Relaxed crystal structures

KNaTeS2 (Cmc21), relaxed in r2SCAN+rVV10:
{"group": "Cmc2_1", "cell": {"a": 7.354, "b": 10.255, "c": 6.986}, "sites": [["Na", "4a", 0, 0.0539, 0], ["K", "4a", 0, 0.3868, 0.1675], ["Te", "4a", 0, 0.275, 0.6324], ["S", "8b", 0.2604, 0.3687, 0.8029]]}

KNaTeS2 (Cmc21), relaxed in r2SCAN+rVV10:
{"group": "Cmc2_1", "cell": {"a": 7.486, "b": 9.782, "c": 7.113}, "sites": [["K", "4a", 0, 0.0764, 0], ["Na", "4a", 0, 0.394, 0.178], ["Te", "4a", 0, 0.2844, 0.6196], ["S", "8b", 0.239, 0.3477, 0.84]]}

Rb2TeSe2 (Imm2), relaxed in r2SCAN+rVV10:
{"group": "Imm2", "cell": {"a": 10.021, "b": 7.982, "c": 4.144}, "sites": [["Rb", "4c", 0.3003, 0, 0.45], ["Te", "2a", 0, 0, -0.0379], ["Se", "4d", 0, 0.2472, 0.4439]]}

K2TeS2 (Imm2), relaxed in r2SCAN:
{"group": "Imm2", "cell": {"a": 9.435, "b": 7.499, "c": 4.19}, "sites": [["K", "4c", 0.3036, 0, 0.46], ["Te", "2a", 0, 0, 0.0311], ["S", "4d", 0, 0.2536, 0.4072]]}

Cs2TeSe2 (Pmmn), relaxed in r2SCAN+rVV10:
{"group": "Pmmn", "origin": 1, "cell": {"a": 10.426, "b": 8.015, "c": 4.557}, "sites": [["Cs", "4f", 0.2986, 0, 0.8063], ["Te", "2a", 0, 0, 0.3371], ["Se", "4e", 0, 0.2501, 0.6927]]}
